Relaxed structures from a DFT study of the etch step (*O)HfF3 + HF(g) → *OH + HfF4(g) (HF breaking the last Hf-O back bond; once the site has reacted with 2 HF; Hf in place of the reacting Si atom; the site also has a dative bond to *OH) on α-cristobalite SiO2(101) with 4.9 single silanols per nm²

They can include metastable forms, forms that only their symmetry keeps from distorting, and reference structures, such as a clean host or a free molecule. Many lattices were held, and may come from another functional. Learned potentials proposed many of the starting structures, and made any amorphous part.

A slab (4 F, 18 H, 1 Hf, 63 O and 31 Si atoms), relaxed in r2SCAN+rVV10 with the first 40 atoms held:
117
Lattice="12.8567 0 0 -2.0524 12.6918 0 0 0 22.5" pbc="T T F"
H 7.08 2.814 6
H 3.353 5.987 6
H -0.375 9.16 6
H 8.755 12.333 6
H 1.73 0.184 6.474
H 10.859 3.357 6.474
H 7.132 6.53 6.474
H 3.405 9.703 6.474
O 5.86 1.102 7.332
O 2.133 4.275 7.332
O 11.262 7.448 7.332
O 7.535 10.621 7.332
Si 6.589 2.542 7.355
Si 2.862 5.715 7.355
Si -0.866 8.888 7.355
Si 8.264 12.061 7.355
Si 2.254 0.295 7.843
O 9.267 0.518 7.774
Si 11.383 3.467 7.843
O 5.539 3.691 7.774
Si 7.656 6.64 7.843
O 1.812 6.864 7.774
Si 3.929 9.813 7.843
O 10.941 10.037 7.774
O 0 2.816 7.898
O 9.129 5.989 7.898
O 5.402 9.162 7.898
O 1.675 12.335 7.898
Si 5.232 0.017 8.345
O 2.383 1.84 8.29
Si 1.505 3.19 8.345
O 11.512 5.013 8.29
Si 10.634 6.363 8.345
O 7.785 8.186 8.29
Si 6.907 9.536 8.345
O 4.058 11.358 8.29
O 7.806 2.577 8.414
O 4.078 5.75 8.414
O 0.351 8.923 8.414
O 9.481 12.096 8.414
Si 9.104 1.718 8.847
Si 10.779 11.237 8.847
O 10.407 2.669 8.869
Si 5.379 4.893 8.857
O 6.68 5.852 8.862
Si 1.644 8.062 8.851
O 2.953 9.019 8.868
O -0.774 12.191 8.863
O 5.278 0.612 9.843
O 1.581 3.874 9.801
O 10.667 7.038 9.808
O 6.91 10.166 9.841
O 1.404 7.47 10.33
O 10.541 10.661 10.329
O 8.922 1.112 10.353
O 5.235 4.308 10.356
H 5.026 11.65 11.035
O 0.213 2.17 11.187
Si 4.6 0.401 11.307
Si 0.95 3.608 11.255
O 9.177 5.479 11.26
Si 10.04 6.852 11.278
O 5.541 8.483 11.327
Si 6.378 9.855 11.332
O 1.778 11.661 11.27
O 3.558 1.613 11.585
O -0.109 4.774 11.598
O 9.081 8.079 11.656
Si 9.583 1.45 11.789
Si 1.97 7.639 11.838
Si -1.72 10.86 11.823
O 5.386 11.124 11.763
Si 5.733 4.5 11.89
O 3.441 6.991 11.922
O -0.282 10.145 11.916
O 11.021 0.775 12.019
O 9.697 3.034 12.007
O 7.225 3.897 12.111
O 2.11 9.201 12.232
O -1.496 12.429 12.151
Si 12.584 1.106 12.306
Si 8.764 4.321 12.298
O 5.822 6.054 12.301
Si 1.225 10.556 12.328
O 5.763 0.417 12.401
O 2.104 3.636 12.386
O 11.23 6.789 12.363
Si 4.936 7.401 12.396
O 7.514 9.933 12.449
Si 3.403 2.737 12.749
Si -0.335 5.902 12.74
O 4.718 3.671 12.83
O 0.966 6.856 12.842
Si 8.88 9.154 12.871
O 10.101 10.214 12.865
O 8.645 0.78 12.984
H 9.216 0.297 13.623
O -0.091 1.749 13.787
O 9.035 4.805 13.841
O 1.261 11.172 13.827
Hf 4.851 12.219 13.763
O 5.018 7.973 13.894
H 9.963 4.933 14.108
O -0.755 5.183 14.143
H 4.598 8.82 14.108
H 0.785 1.654 14.189
O 3.044 2.072 14.186
F 3.943 10.548 14.174
O 8.829 8.51 14.325
H -0.283 4.383 14.4
H 1.957 10.825 14.396
H 3.719 1.552 14.636
H 8.009 5.727 14.65
H 8.163 7.852 14.599
F 6.531 11.672 14.62
F 7.4 6.359 15.027
F 6.173 0.587 15.168

A slab (4 F, 18 H, 1 Hf, 63 O and 31 Si atoms), relaxed in r2SCAN+rVV10 with the first 40 atoms held:
117
Lattice="12.8567 0 0 -2.0524 12.6918 0 0 0 22.5" pbc="T T F"
H 7.08 2.814 6
H 3.353 5.987 6
H -0.375 9.16 6
H 8.755 12.333 6
H 1.73 0.184 6.474
H 10.859 3.357 6.474
H 7.132 6.53 6.474
H 3.405 9.703 6.474
O 5.86 1.102 7.332
O 2.133 4.275 7.332
O 11.262 7.448 7.332
O 7.535 10.621 7.332
Si 6.589 2.542 7.355
Si 2.862 5.715 7.355
Si -0.866 8.888 7.355
Si 8.264 12.061 7.355
Si 2.254 0.295 7.843
O 9.267 0.518 7.774
Si 11.383 3.467 7.843
O 5.539 3.691 7.774
Si 7.656 6.64 7.843
O 1.812 6.864 7.774
Si 3.929 9.813 7.843
O 10.941 10.037 7.774
O 0 2.816 7.898
O 9.129 5.989 7.898
O 5.402 9.162 7.898
O 1.675 12.335 7.898
Si 5.232 0.017 8.345
O 2.383 1.84 8.29
Si 1.505 3.19 8.345
O 11.512 5.013 8.29
Si 10.634 6.363 8.345
O 7.785 8.186 8.29
Si 6.907 9.536 8.345
O 4.058 11.358 8.29
O 7.806 2.577 8.414
O 4.078 5.75 8.414
O 0.351 8.923 8.414
O 9.481 12.096 8.414
Si 9.103 1.718 8.847
Si 5.376 4.892 8.849
Si 10.778 11.236 8.848
O 10.409 2.667 8.871
O 6.679 5.849 8.866
Si 1.649 8.063 8.857
O 2.954 9.022 8.864
O -0.774 12.19 8.865
O 5.278 0.637 9.822
O 1.582 3.879 9.804
O 10.676 7.053 9.801
O 6.901 10.17 9.84
O 5.205 4.285 10.338
O 1.468 7.478 10.349
O 10.535 10.659 10.331
O 8.917 1.108 10.355
H 5.357 11.934 10.984
O 9.233 5.454 11.238
Si 4.642 0.452 11.299
O 0.327 2.176 11.271
Si 1.02 3.634 11.293
Si 10.055 6.845 11.272
Si 6.359 9.952 11.346
O 5.517 8.584 11.427
O 1.879 11.691 11.378
O 3.554 1.635 11.546
O 9.064 8.06 11.64
O -0.051 4.78 11.664
O 5.415 11.282 11.698
Si 9.627 1.448 11.772
Si 5.787 4.485 11.834
O -0.238 10.139 11.847
Si -1.688 10.834 11.813
O 11.076 0.781 11.922
Si 2.011 7.678 11.867
O 9.739 3.024 12.032
O 7.272 3.874 12.011
O 3.48 7.027 12.027
O 5.855 6.044 12.22
O 2.152 9.239 12.245
O -1.476 12.398 12.167
O 5.836 0.63 12.338
Si 12.618 1.083 12.317
Si 8.799 4.321 12.305
O 2.221 3.708 12.386
O 11.252 6.809 12.351
Si 5 7.403 12.433
O 7.545 10.012 12.427
Si 1.235 10.57 12.367
Si 3.461 2.73 12.738
O 4.858 3.588 12.841
Si -0.308 5.944 12.768
Si 8.876 9.161 12.824
O 0.986 6.907 12.854
O 10.156 10.145 12.863
O 8.698 0.748 12.954
H 9.115 0.778 13.837
O -0.15 1.666 13.83
H 6.129 2.541 13.79
O 8.934 4.827 13.83
Hf 4.791 12.37 13.77
O 1.083 11.1 13.877
O 5.243 7.838 13.966
F 4.63 10.448 14.006
O 3.144 2.045 14.171
H 9.811 5.041 14.176
O -0.719 5.286 14.196
H 4.968 8.741 14.201
H 0.685 1.524 14.294
O 8.719 8.497 14.281
F 6.668 2.043 14.389
H 1.835 11.479 14.361
H 3.753 1.381 14.525
H -0.214 4.534 14.518
H 7.886 8.063 14.494
F 3.154 12.523 14.844
F 6.071 12.639 15.206

A slab (3 F, 17 H, 1 Hf, 63 O and 31 Si atoms), relaxed in r2SCAN+rVV10 with the first 40 atoms held:
115
Lattice="12.8567 0 0 -2.0524 12.6918 0 0 0 22.5" pbc="T T F"
H 7.08 2.814 6
H 3.353 5.987 6
H -0.375 9.16 6
H 8.755 12.333 6
H 1.73 0.184 6.474
H 10.859 3.357 6.474
H 7.132 6.53 6.474
H 3.405 9.703 6.474
O 5.86 1.102 7.332
O 2.133 4.275 7.332
O 11.262 7.448 7.332
O 7.535 10.621 7.332
Si 6.589 2.542 7.355
Si 2.862 5.715 7.355
Si -0.866 8.888 7.355
Si 8.264 12.061 7.355
Si 2.254 0.295 7.843
O 9.267 0.518 7.774
Si 11.383 3.467 7.843
O 5.539 3.691 7.774
Si 7.656 6.64 7.843
O 1.812 6.864 7.774
Si 3.929 9.813 7.843
O 10.941 10.037 7.774
O 0 2.816 7.898
O 9.129 5.989 7.898
O 5.402 9.162 7.898
O 1.675 12.335 7.898
Si 5.232 0.017 8.345
O 2.383 1.84 8.29
Si 1.505 3.19 8.345
O 11.512 5.013 8.29
Si 10.634 6.363 8.345
O 7.785 8.186 8.29
Si 6.907 9.536 8.345
O 4.058 11.358 8.29
O 7.806 2.577 8.414
O 4.078 5.75 8.414
O 0.351 8.923 8.414
O 9.481 12.096 8.414
Si 9.112 1.723 8.841
Si 5.378 4.894 8.85
O 10.408 2.677 8.86
O 6.677 5.853 8.861
Si 1.646 8.063 8.853
O 2.953 9.021 8.865
Si 10.78 11.238 8.856
O -0.773 12.19 8.861
O 1.526 3.836 9.818
O 10.672 7.029 9.81
O 6.897 10.17 9.834
O 5.296 0.587 9.859
O 8.965 1.133 10.348
O 5.205 4.307 10.342
O 1.429 7.473 10.336
O 10.552 10.693 10.354
H 5.029 11.771 10.931
Si 4.554 0.447 11.309
O -0.021 2.267 11.259
Si 0.836 3.644 11.259
O 8.969 5.658 11.25
Si 9.971 6.931 11.255
O 5.377 8.59 11.313
Si 6.289 9.919 11.303
O 1.674 11.741 11.28
O 3.539 1.701 11.499
O 9.102 8.245 11.544
O -0.145 4.886 11.555
O 5.39 11.271 11.677
Si 9.454 1.642 11.811
O 9.643 3.237 11.851
Si 5.662 4.543 11.879
Si 1.901 7.707 11.869
Si 11.036 10.964 11.88
O 7.148 3.914 12.131
O 3.366 7.064 12.084
O -0.371 10.3 12.092
O 5.769 6.114 12.227
O 2.022 9.282 12.197
O -1.708 12.545 12.183
O 10.794 0.919 12.299
Si 8.677 4.468 12.296
Si 12.392 1.221 12.424
O 1.998 3.64 12.385
O 11.11 6.8 12.388
Si 4.897 7.465 12.404
Si 1.176 10.65 12.377
O 5.648 0.466 12.471
O 7.388 9.913 12.452
H 7.474 1.996 12.642
Si 3.327 2.772 12.703
Si -0.414 5.958 12.74
O 8.165 1.324 12.824
O 4.617 3.751 12.818
O 0.845 6.97 12.846
Si 8.798 9.21 12.817
O 9.979 10.303 12.898
Hf 4.942 12.313 13.724
O 8.894 4.886 13.833
O -0.141 1.871 13.876
O 5.168 8 13.902
O 1.362 11.238 13.877
O 2.982 2.042 14.113
H 9.78 5.118 14.142
O -0.765 5.205 14.135
H 4.785 8.858 14.15
F 4.109 10.583 14.141
H 0.772 1.782 14.191
O 8.71 8.421 14.215
H -0.37 4.344 14.316
F 6.724 11.856 14.262
H 2.128 10.893 14.354
H 3.605 1.403 14.476
H 7.848 8.098 14.497
F 6.34 0.594 15.223

A slab (18 H, 63 O and 31 Si atoms), relaxed in r2SCAN+rVV10 with the first 40 atoms held:
112
Lattice="12.8567 0 0 -2.0524 12.6918 0 0 0 22.5" pbc="T T F"
H 7.08 2.814 6
H 3.353 5.987 6
H -0.375 9.16 6
H 8.755 12.333 6
H 1.73 0.184 6.474
H 10.859 3.357 6.474
H 7.132 6.53 6.474
H 3.405 9.703 6.474
O 5.86 1.102 7.332
O 2.133 4.275 7.332
O 11.262 7.448 7.332
O 7.535 10.621 7.332
Si 6.589 2.542 7.355
Si 2.862 5.715 7.355
Si -0.866 8.888 7.355
Si 8.264 12.061 7.355
Si 2.254 0.295 7.843
O 9.267 0.518 7.774
Si 11.383 3.467 7.843
O 5.539 3.691 7.774
Si 7.656 6.64 7.843
O 1.812 6.864 7.774
Si 3.929 9.813 7.843
O 10.941 10.037 7.774
O 0 2.816 7.898
O 9.129 5.989 7.898
O 5.402 9.162 7.898
O 1.675 12.335 7.898
Si 5.232 0.017 8.345
O 2.383 1.84 8.29
Si 1.505 3.19 8.345
O 11.512 5.013 8.29
Si 10.634 6.363 8.345
O 7.785 8.186 8.29
Si 6.907 9.536 8.345
O 4.058 11.358 8.29
O 7.806 2.577 8.414
O 4.078 5.75 8.414
O 0.351 8.923 8.414
O 9.481 12.096 8.414
Si 9.111 1.723 8.846
O 10.409 2.681 8.862
Si 5.379 4.892 8.85
O 6.68 5.849 8.864
Si 1.65 8.065 8.853
O 2.953 9.021 8.867
Si 10.775 11.237 8.85
O -0.773 12.188 8.867
O 5.251 0.619 9.848
O 1.53 3.837 9.821
O 10.684 7.026 9.811
O 6.904 10.147 9.84
O 5.198 4.294 10.341
O 1.445 7.489 10.35
O 10.528 10.669 10.341
O 8.96 1.164 10.353
O 0.091 2.165 11.243
O 9.108 5.441 11.175
Si 9.97 6.811 11.232
Si 4.53 0.426 11.277
Si 0.853 3.595 11.259
O 5.412 8.547 11.304
Si 6.234 9.942 11.301
O 1.671 11.71 11.279
O 3.542 1.683 11.52
O 8.99 8.045 11.547
O -0.184 4.791 11.576
O 5.244 11.17 11.679
Si 9.443 1.477 11.87
Si 5.665 4.529 11.875
Si 1.904 7.686 11.891
Si 11.025 10.862 11.868
O -0.376 10.188 12.036
H 5.743 11.95 12.004
O 9.596 3.062 12.145
O 7.143 3.918 12.142
O 3.369 7.064 12.137
O 10.87 0.807 12.195
O 5.77 6.099 12.217
O -1.673 12.426 12.246
Si 8.68 4.379 12.324
O 2.002 9.253 12.286
Si 12.439 1.131 12.393
O 2.009 3.646 12.394
O 11.106 6.766 12.383
Si 4.911 7.459 12.404
O 7.414 9.954 12.409
Si 1.146 10.618 12.353
O 5.586 0.461 12.526
Si 3.33 2.766 12.712
Si -0.427 5.904 12.73
H 3.942 12.28 12.656
O 8.346 0.773 12.846
H 7.439 1.122 12.809
O 4.616 3.741 12.825
O 0.84 6.904 12.832
Si 8.735 9.1 12.751
O 9.991 10.117 12.863
O -0.139 1.807 13.849
O 8.92 5.059 13.788
O 1.317 11.339 13.808
O 5.073 8.04 13.906
H 0.783 1.777 14.149
O 2.982 2.001 14.109
H 9.829 5.007 14.123
O -0.786 5.171 14.141
O 8.433 8.314 14.141
H 8.701 7.389 14.206
H 5.968 8.222 14.219
H 3.457 1.178 14.282
H -0.401 4.3 14.303
H 1.244 10.781 14.587

A slab (18 H, 63 O and 31 Si atoms), relaxed in r2SCAN+rVV10 with the first 40 atoms held:
112
Lattice="12.8567 0 0 -2.0524 12.6918 0 0 0 22.5" pbc="T T F"
H 7.08 2.814 6
H 3.353 5.987 6
H -0.375 9.16 6
H 8.755 12.333 6
H 1.73 0.184 6.474
H 10.859 3.357 6.474
H 7.132 6.53 6.474
H 3.405 9.703 6.474
O 5.86 1.102 7.332
O 2.133 4.275 7.332
O 11.262 7.448 7.332
O 7.535 10.621 7.332
Si 6.589 2.542 7.355
Si 2.862 5.715 7.355
Si -0.866 8.888 7.355
Si 8.264 12.061 7.355
Si 2.254 0.295 7.843
O 9.267 0.518 7.774
Si 11.383 3.467 7.843
O 5.539 3.691 7.774
Si 7.656 6.64 7.843
O 1.812 6.864 7.774
Si 3.929 9.813 7.843
O 10.941 10.037 7.774
O 0 2.816 7.898
O 9.129 5.989 7.898
O 5.402 9.162 7.898
O 1.675 12.335 7.898
Si 5.232 0.017 8.345
O 2.383 1.84 8.29
Si 1.505 3.19 8.345
O 11.512 5.013 8.29
Si 10.634 6.363 8.345
O 7.785 8.186 8.29
Si 6.907 9.536 8.345
O 4.058 11.358 8.29
O 7.806 2.577 8.414
O 4.078 5.75 8.414
O 0.351 8.923 8.414
O 9.481 12.096 8.414
Si 9.11 1.723 8.849
O 10.408 2.68 8.863
Si 5.378 4.893 8.852
O 6.679 5.85 8.863
Si 1.649 8.064 8.854
O 2.952 9.026 8.867
Si 10.778 11.237 8.854
O -0.772 12.188 8.863
O 1.511 3.85 9.813
O 10.649 7.017 9.818
O 6.918 10.153 9.833
O 5.302 0.584 9.869
O 8.93 1.143 10.342
O 5.187 4.298 10.339
O 1.445 7.489 10.347
O 10.558 10.664 10.346
H 4.848 11.59 10.836
O 0.02 2.212 11.224
Si 0.807 3.628 11.244
O 9.101 5.422 11.216
Si 9.941 6.809 11.248
Si 4.495 0.481 11.278
O 5.463 8.497 11.288
Si 6.247 9.911 11.281
O 1.675 11.745 11.283
O 3.432 1.704 11.408
O -0.207 4.847 11.548
O 8.953 8.046 11.561
O 5.254 11.166 11.603
Si 9.379 1.435 11.878
Si 5.629 4.51 11.885
Si 1.896 7.717 11.888
Si 11.023 10.899 11.882
O 3.36 7.095 12.139
O -0.372 10.264 12.115
O 10.833 0.795 12.167
O 9.523 3.011 12.19
O 7.106 3.914 12.151
O 2.013 9.292 12.234
O -1.7 12.471 12.221
O 5.728 6.071 12.263
Si 12.388 1.162 12.372
O 1.958 3.666 12.382
Si 8.644 4.355 12.356
O 11.084 6.8 12.393
Si 4.907 7.453 12.412
O 7.378 9.973 12.427
Si 1.166 10.659 12.38
O 5.461 0.575 12.57
H 6.376 0.907 12.587
H 5.979 12.535 12.605
Si 3.264 2.746 12.653
Si -0.44 5.942 12.725
O 8.236 0.774 12.825
O 4.565 3.699 12.795
O 0.823 6.948 12.826
Si 8.716 9.12 12.756
O 9.964 10.146 12.845
O -0.196 1.838 13.828
O 8.887 5.031 13.819
O 5.076 8.082 13.892
O 1.322 11.296 13.871
O 2.897 1.949 14.027
H 0.722 1.783 14.138
O -0.783 5.189 14.127
H 3.375 1.132 14.211
H 9.792 4.971 14.158
H 5.973 8.213 14.225
O 8.408 8.355 14.155
H -0.387 4.323 14.284
H 8.735 7.454 14.264
H 2.203 11.246 14.255

A slab (18 H, 63 O and 31 Si atoms), relaxed in r2SCAN+rVV10 with the first 40 atoms held:
112
Lattice="12.8567 0 0 -2.0524 12.6918 0 0 0 22.5" pbc="T T F"
H 7.08 2.814 6
H 3.353 5.987 6
H -0.375 9.16 6
H 8.755 12.333 6
H 1.73 0.184 6.474
H 10.859 3.357 6.474
H 7.132 6.53 6.474
H 3.405 9.703 6.474
O 5.86 1.102 7.332
O 2.133 4.275 7.332
O 11.262 7.448 7.332
O 7.535 10.621 7.332
Si 6.589 2.542 7.355
Si 2.862 5.715 7.355
Si -0.866 8.888 7.355
Si 8.264 12.061 7.355
Si 2.254 0.295 7.843
O 9.267 0.518 7.774
Si 11.383 3.467 7.843
O 5.539 3.691 7.774
Si 7.656 6.64 7.843
O 1.812 6.864 7.774
Si 3.929 9.813 7.843
O 10.941 10.037 7.774
O 0 2.816 7.898
O 9.129 5.989 7.898
O 5.402 9.162 7.898
O 1.675 12.335 7.898
Si 5.232 0.017 8.345
O 2.383 1.84 8.29
Si 1.505 3.19 8.345
O 11.512 5.013 8.29
Si 10.634 6.363 8.345
O 7.785 8.186 8.29
Si 6.907 9.536 8.345
O 4.058 11.358 8.29
O 7.806 2.577 8.414
O 4.078 5.75 8.414
O 0.351 8.923 8.414
O 9.481 12.096 8.414
Si 9.108 1.723 8.84
O 10.408 2.678 8.866
Si 5.378 4.892 8.851
O 6.681 5.846 8.864
Si 1.651 8.066 8.853
O 2.955 9.019 8.865
Si 10.779 11.238 8.85
O -0.774 12.192 8.865
O 5.27 0.637 9.843
O 1.518 3.853 9.814
O 10.658 7.018 9.819
O 6.912 10.15 9.835
O 8.941 1.143 10.344
O 5.192 4.29 10.339
O 10.565 10.665 10.344
O 1.447 7.493 10.35
O 0.043 2.218 11.239
O 9.085 5.463 11.229
Si 9.949 6.834 11.25
Si 4.509 0.45 11.255
Si 0.834 3.634 11.251
O 5.52 8.434 11.272
Si 6.209 9.902 11.274
O 1.688 11.717 11.255
O 3.421 1.653 11.435
O -0.187 4.844 11.566
O 8.981 8.081 11.563
O 5.068 10.996 11.594
Si 9.451 1.467 11.837
Si 5.644 4.475 11.884
Si 1.918 7.71 11.887
Si 11.046 10.899 11.873
H 5.381 11.837 11.955
O 9.586 3.046 12.122
O 7.132 3.88 12.136
O 3.38 7.08 12.128
O -0.357 10.25 12.108
O 10.871 0.812 12.213
O -1.661 12.472 12.21
Si 8.661 4.359 12.338
O 5.737 6.026 12.291
O 2.028 9.277 12.259
Si 12.442 1.163 12.387
O 1.991 3.661 12.385
O 11.096 6.802 12.393
Si 4.932 7.425 12.403
O 7.385 10.018 12.39
Si 1.185 10.647 12.364
O 5.487 0.557 12.546
H 6.394 0.893 12.5
Si 3.278 2.712 12.66
Si -0.426 5.95 12.728
Si 8.713 9.17 12.736
O 8.283 0.761 12.759
O 4.597 3.642 12.796
O 0.845 6.942 12.832
O 9.976 10.178 12.849
H 8.495 0.615 13.687
O 8.905 4.963 13.83
O 1.337 11.318 13.847
O -0.138 1.815 13.852
O 5.102 8.057 13.884
O 2.9 1.93 14.043
H 0.791 1.791 14.138
H 9.828 4.968 14.125
O -0.788 5.211 14.136
O 8.379 8.422 14.143
H 3.302 1.062 14.178
H 6.005 8.186 14.201
H 2.208 11.223 14.245
H -0.34 4.38 14.334
H 8.807 7.578 14.325

A slab (18 H, 63 O and 31 Si atoms), relaxed in r2SCAN+rVV10 with the first 40 atoms held:
112
Lattice="12.8567 0 0 -2.0524 12.6918 0 0 0 22.5" pbc="T T F"
H 7.08 2.814 6
H 3.353 5.987 6
H -0.375 9.16 6
H 8.755 12.333 6
H 1.73 0.184 6.474
H 10.859 3.357 6.474
H 7.132 6.53 6.474
H 3.405 9.703 6.474
O 5.86 1.102 7.332
O 2.133 4.275 7.332
O 11.262 7.448 7.332
O 7.535 10.621 7.332
Si 6.589 2.542 7.355
Si 2.862 5.715 7.355
Si -0.866 8.888 7.355
Si 8.264 12.061 7.355
Si 2.254 0.294 7.843
O 9.266 0.518 7.774
Si 11.383 3.467 7.843
O 5.539 3.691 7.774
Si 7.656 6.64 7.843
O 1.812 6.864 7.774
Si 3.929 9.813 7.843
O 10.942 10.037 7.774
O 0 2.816 7.898
O 9.129 5.989 7.898
O 5.402 9.162 7.898
O 1.675 12.335 7.898
Si 5.232 0.017 8.345
O 2.383 1.84 8.29
Si 1.505 3.19 8.345
O 11.512 5.013 8.29
Si 10.634 6.363 8.345
O 7.785 8.186 8.29
Si 6.907 9.536 8.345
O 4.058 11.358 8.29
O 7.806 2.577 8.414
O 4.078 5.75 8.414
O 0.351 8.923 8.414
O 9.48 12.096 8.414
Si 9.109 1.721 8.842
Si 10.778 11.238 8.845
O 10.408 2.677 8.867
Si 5.378 4.893 8.852
O 6.682 5.845 8.866
Si 1.649 8.068 8.851
O 2.956 9.017 8.868
O -0.772 12.19 8.867
O 5.286 0.626 9.845
O 1.537 3.847 9.817
O 10.649 7.003 9.827
O 6.92 10.156 9.835
O 8.952 1.129 10.342
O 5.181 4.304 10.344
O 10.549 10.653 10.329
O 1.422 7.512 10.35
O 0.099 2.167 11.22
O 5.585 8.379 11.245
Si 4.577 0.436 11.283
Si 0.87 3.593 11.257
O 9.153 5.412 11.278
Si 9.991 6.799 11.284
Si 6.272 9.851 11.287
O 1.802 11.679 11.328
O 3.45 1.6 11.468
O -0.163 4.784 11.592
O 9.012 8.03 11.626
O 5.104 10.895 11.688
Si 9.494 1.417 11.832
Si 11.097 10.857 11.834
Si 5.669 4.439 11.882
Si 1.941 7.672 11.875
O 3.416 7.038 12.011
O -0.303 10.177 11.982
H 5.402 11.751 12.026
O 7.154 3.824 12.069
O 10.925 0.758 12.165
O 9.61 2.988 12.153
O -1.589 12.425 12.191
O 5.763 5.981 12.345
O 2.059 9.222 12.337
Si 12.494 1.108 12.361
O 2.024 3.613 12.393
Si 8.674 4.3 12.354
O 11.169 6.777 12.392
Si 4.959 7.376 12.355
O 7.451 9.96 12.394
Si 1.212 10.6 12.367
O 5.58 0.606 12.539
H 6.505 0.882 12.478
Si 3.314 2.673 12.68
Si -0.379 5.901 12.749
O 8.349 0.672 12.756
O 4.63 3.607 12.8
O 0.912 6.875 12.837
Si 8.795 9.146 12.789
O 10.062 10.151 12.849
H 8.568 0.52 13.681
O -0.104 1.751 13.834
O 5.172 7.993 13.848
O 1.285 11.318 13.834
O 8.792 4.857 13.87
H 4.799 8.864 14.011
H 0.824 1.742 14.124
O 2.949 1.905 14.074
H 3.404 1.066 14.23
H 9.671 5.096 14.191
O -0.716 5.187 14.171
H -0.344 4.313 14.33
O 8.664 8.495 14.262
H 7.87 7.979 14.442
H 0.892 10.843 14.572

A slab (18 H, 63 O and 31 Si atoms), relaxed in r2SCAN+rVV10 with the first 40 atoms held:
112
Lattice="12.8567 0 0 -2.0524 12.6918 0 0 0 22.5" pbc="T T F"
H 7.08 2.814 6
H 3.353 5.987 6
H -0.375 9.16 6
H 8.755 12.333 6
H 1.73 0.184 6.474
H 10.859 3.357 6.474
H 7.132 6.53 6.474
H 3.405 9.703 6.474
O 5.86 1.102 7.332
O 2.133 4.275 7.332
O 11.262 7.448 7.332
O 7.535 10.621 7.332
Si 6.589 2.542 7.355
Si 2.862 5.715 7.355
Si -0.866 8.888 7.355
Si 8.264 12.061 7.355
Si 2.254 0.295 7.843
O 9.267 0.518 7.774
Si 11.383 3.467 7.843
O 5.539 3.691 7.774
Si 7.656 6.64 7.843
O 1.812 6.864 7.774
Si 3.929 9.813 7.843
O 10.941 10.037 7.774
O 0 2.816 7.898
O 9.129 5.989 7.898
O 5.402 9.162 7.898
O 1.675 12.335 7.898
Si 5.232 0.017 8.345
O 2.383 1.84 8.29
Si 1.505 3.19 8.345
O 11.512 5.013 8.29
Si 10.634 6.363 8.345
O 7.785 8.186 8.29
Si 6.907 9.536 8.345
O 4.058 11.358 8.29
O 7.806 2.577 8.414
O 4.078 5.75 8.414
O 0.351 8.923 8.414
O 9.481 12.096 8.414
Si 9.105 1.721 8.843
Si 5.382 4.895 8.847
O 10.41 2.673 8.865
O 6.683 5.849 8.864
Si 1.651 8.066 8.851
O 2.952 9.021 8.867
Si 10.776 11.238 8.85
O -0.773 12.191 8.868
O 1.517 3.794 9.844
O 10.675 7.017 9.818
O 6.926 10.159 9.83
O 5.269 0.627 9.851
O 8.89 1.143 10.329
O 5.209 4.296 10.335
O 1.445 7.491 10.347
O 10.55 10.673 10.346
O 9.171 5.381 11.2
Si 9.982 6.782 11.248
O 5.521 8.448 11.239
Si 4.516 0.46 11.26
O 0.038 2.171 11.313
Si 0.847 3.577 11.292
Si 6.234 9.907 11.274
O 1.686 11.732 11.29
O 3.448 1.671 11.467
O -0.159 4.802 11.595
O 8.975 7.994 11.576
O 5.116 11.011 11.62
Si 9.375 1.389 11.85
Si 5.691 4.505 11.866
Si 1.937 7.691 11.878
Si 11.037 10.854 11.877
O 10.806 0.677 12.101
O 7.165 3.884 12.121
O 3.404 7.065 12.092
O -0.35 10.219 12.061
H 5.442 11.803 12.076
O 9.595 2.967 12.151
Si 8.71 4.308 12.328
O 5.793 6.059 12.259
O 2.029 9.256 12.275
O -1.705 12.418 12.291
Si 12.341 1.089 12.377
O 1.988 3.59 12.444
O 11.132 6.774 12.39
Si 4.952 7.437 12.373
O 7.415 9.963 12.386
Si 1.186 10.625 12.356
O 5.613 0.606 12.475
H 7.359 0.942 12.727
Si 3.347 2.739 12.695
Si -0.393 5.926 12.739
Si 8.722 9.093 12.743
O 8.298 0.698 12.842
O 4.622 3.718 12.787
O 0.882 6.914 12.834
O 10.001 10.084 12.851
H 5.209 0.577 13.354
O 12.545 1.789 13.844
O 8.945 4.965 13.803
O 1.376 11.334 13.818
O 5.087 8.068 13.858
O 3.332 1.949 14.117
H 9.861 4.95 14.119
H 2.665 1.264 14.23
O -0.742 5.209 14.163
H 5.978 8.261 14.176
O 8.401 8.348 14.154
H 8.686 7.431 14.251
H -0.246 4.411 14.379
H 12.157 1.328 14.593
H 1.531 10.753 14.567
